Relaxed structures from a DFT study of Sn on Si's site next to interstitial F in Si (Fd-3m)

They can include metastable forms, forms that only their symmetry keeps from distorting, and reference structures, such as a clean host or a free molecule. Many lattices were held, and may come from another functional. Learned potentials proposed many of the starting structures, and made any amorphous part.

A supercell with the defect (1 F, 215 Si and 1 Sn atoms, net moment 1 μB), relaxed in HSE06:
217
Lattice="16.3327 0 0 0 0 16.3327 0 -16.3327 0" pbc="T T T"
Si 0.684 -15.648 0.685
Si 6.131 -15.65 0.688
Si 11.563 -15.647 0.69
Si 3.407 -12.931 0.685
Si 8.848 -12.93 0.682
Si 14.288 -12.925 0.688
Si 0.686 -10.183 0.707
Si 6.127 -10.21 0.681
Si 11.569 -10.209 0.681
Si 3.407 -7.49 0.675
Si 8.849 -7.487 0.68
Si 14.29 -7.491 0.688
Si 0.683 -4.767 0.681
Si 6.128 -4.766 0.675
Si 11.57 -4.767 0.685
Si 3.407 -2.043 0.679
Si 8.828 -2.045 0.7
Si 14.29 -2.042 0.684
Si 4.768 -14.289 2.043
Si 10.206 -14.286 2.047
Si 15.651 -14.289 2.042
Si 2.044 -11.569 2.043
Si 7.487 -11.57 2.043
Si 12.926 -11.567 2.046
Si 4.765 -8.849 2.04
Si 10.209 -8.848 2.043
Si 2.046 -6.132 2.033
Si 7.488 -6.126 2.04
Si 12.93 -6.126 2.044
Si 4.77 -3.406 2.034
Si 10.21 -3.402 2.042
Si 15.653 -3.406 2.039
Si 2.046 -0.682 2.038
Si 7.485 -0.677 2.042
Si 12.928 -0.679 2.042
Si 15.651 -8.838 2.05
Si 3.406 -15.652 3.398
Si 14.29 -15.651 3.401
Si 8.838 -15.649 3.396
Si 0.681 -12.929 3.403
Si 6.126 -12.93 3.404
Si 11.568 -12.928 3.407
Si 3.407 -10.213 3.401
Si 8.848 -10.21 3.403
Si 14.289 -10.201 3.398
Si 0.689 -7.495 3.395
Si 6.129 -7.491 3.399
Si 11.571 -7.487 3.404
Si 3.414 -4.776 3.386
Si 8.856 -4.769 3.398
Si 14.293 -4.764 3.402
Si 0.686 -2.046 3.395
Si 6.144 -2.049 3.385
Si 11.569 -2.04 3.404
Si 15.652 -6.149 4.74
Si 2.056 -3.415 4.739
Si 4.805 -0.675 4.725
Si 10.192 -0.679 4.748
Si 2.043 -14.293 4.765
Si 7.486 -14.288 4.763
Si 12.93 -14.291 4.764
Si 4.764 -11.572 4.765
Si 10.208 -11.568 4.766
Si 15.652 -11.555 4.75
Si 2.045 -8.856 4.759
Si 7.489 -8.85 4.763
Si 12.929 -8.846 4.764
Si 4.77 -6.131 4.758
Si 10.212 -6.125 4.765
Si 7.498 -3.407 4.756
Si 12.933 -3.401 4.766
Si 15.657 -0.683 4.751
Si 3.481 -2.071 6.05
Si 0.684 -15.668 6.116
Si 6.129 -15.65 6.124
Si 11.547 -15.655 6.101
Si 3.402 -12.933 6.128
Si 8.844 -12.93 6.122
Si 14.296 -12.913 6.105
Si 0.683 -10.211 6.123
Si 6.128 -10.214 6.122
Si 11.57 -10.206 6.124
Si 3.415 -7.503 6.114
Si 8.854 -7.49 6.122
Si 14.292 -7.487 6.126
Si 0.707 -4.816 6.073
Si 6.146 -4.778 6.112
Si 11.573 -4.761 6.127
Si 8.85 -2.043 6.122
Si 14.304 -2.04 6.116
Si 15.657 -3.48 7.408
Si 2.149 -0.695 7.377
Si 12.891 -0.693 7.447
Si 4.762 -14.293 7.488
Si 10.2 -14.288 7.481
Si 15.666 -14.261 7.451
Si 2.042 -11.571 7.488
Si 7.486 -11.571 7.485
Si 12.928 -11.563 7.483
Si 4.771 -8.857 7.483
Si 15.651 -8.854 7.483
Si 10.21 -8.847 7.487
Si 2.056 -6.151 7.474
Si 7.497 -6.133 7.484
Si 12.931 -6.124 7.488
Si 4.795 -3.417 7.471
Si 10.208 -3.404 7.487
Si 7.491 -0.68 7.483
Si 0.978 -2.318 8.569
Si 14.099 -15.466 8.686
Si 3.41 -15.669 8.845
Si 8.845 -15.65 8.846
Si 6.125 -12.929 8.848
Si 11.495 -12.858 8.836
Si 3.406 -10.211 8.847
Si 8.828 -10.189 8.844
Si 14.289 -10.208 8.849
Si 0.685 -7.497 8.843
Si 6.142 -7.503 8.84
Si 3.477 -4.836 8.819
Si 8.85 -4.768 8.848
Si 14.302 -4.771 8.85
Si 6.135 -2.046 8.844
Si 0.675 -12.922 8.854
Si 11.567 -7.485 8.85
Si 11.559 -2.038 8.852
F 0.116 -1.314 9.563
Si 2.072 -14.263 10.2
Si 7.485 -14.29 10.209
Si 12.837 -14.199 10.196
Si 4.777 -11.556 10.21
Si 15.647 -11.563 10.216
Si 10.166 -11.527 10.216
Si 2.045 -8.854 10.21
Si 7.484 -8.846 10.211
Si 12.928 -8.848 10.21
Si 4.802 -6.162 10.214
Si 10.192 -6.14 10.212
Si 15.655 -6.138 10.206
Si 2.146 -3.508 10.196
Si 7.492 -3.407 10.209
Si 12.895 -3.438 10.199
Si 4.776 -0.684 10.205
Si 10.199 -0.677 10.213
Sn 15.075 -0.106 10.779
Si 6.127 -15.652 11.571
Si 11.564 -15.65 11.571
Si 3.422 -12.913 11.566
Si 8.839 -12.925 11.574
Si 14.289 -12.928 11.574
Si 0.681 -10.209 11.574
Si 6.13 -10.202 11.571
Si 11.565 -10.202 11.574
Si 3.406 -7.492 11.571
Si 8.839 -7.493 11.574
Si 14.289 -7.49 11.573
Si 0.685 -4.775 11.554
Si 6.13 -4.765 11.571
Si 11.548 -4.785 11.568
Si 3.411 -2.045 11.554
Si 8.845 -2.043 11.573
Si 0.829 -15.455 11.772
Si 14.103 -2.198 11.757
Si 4.763 -14.292 12.93
Si 10.203 -14.289 12.934
Si 2.045 -11.564 12.934
Si 7.482 -11.567 12.937
Si 12.929 -11.563 12.934
Si 4.767 -8.849 12.935
Si 10.207 -8.844 12.935
Si 15.651 -8.849 12.934
Si 2.043 -6.126 12.931
Si 7.487 -6.126 12.934
Si 12.93 -6.125 12.93
Si 4.764 -3.402 12.93
Si 10.201 -3.405 12.935
Si 7.485 -0.681 12.933
Si 15.663 -14.188 13.037
Si 15.667 -3.438 12.962
Si 2.076 -0.692 12.962
Si 12.838 -0.69 13.024
Si 3.424 -15.656 14.31
Si 8.84 -15.649 14.296
Si 14.289 -15.648 14.298
Si 6.122 -12.93 14.293
Si 11.57 -12.93 14.292
Si 3.404 -10.207 14.291
Si 8.849 -10.208 14.293
Si 14.288 -10.202 14.298
Si 0.679 -7.487 14.293
Si 6.126 -7.485 14.292
Si 11.568 -7.484 14.294
Si 3.402 -4.762 14.29
Si 8.845 -4.765 14.292
Si 14.295 -4.783 14.309
Si 0.678 -2.037 14.302
Si 6.125 -2.041 14.293
Si 0.692 -12.852 14.373
Si 11.497 -2.05 14.365
Si 2.048 -14.288 15.66
Si 7.484 -14.287 15.655
Si 12.927 -14.288 15.661
Si 4.762 -11.569 15.654
Si 10.208 -11.57 15.654
Si 15.646 -11.521 15.702
Si 2.043 -8.847 15.652
Si 7.487 -8.847 15.653
Si 12.926 -8.843 15.656
Si 4.764 -6.125 15.651
Si 10.208 -6.123 15.653
Si 15.652 -6.137 15.667
Si 2.042 -3.403 15.654
Si 7.486 -3.403 15.652
Si 12.927 -3.406 15.661
Si 4.778 -0.679 15.668
Si 10.165 -0.672 15.696
Si 15.649 -0.674 15.663
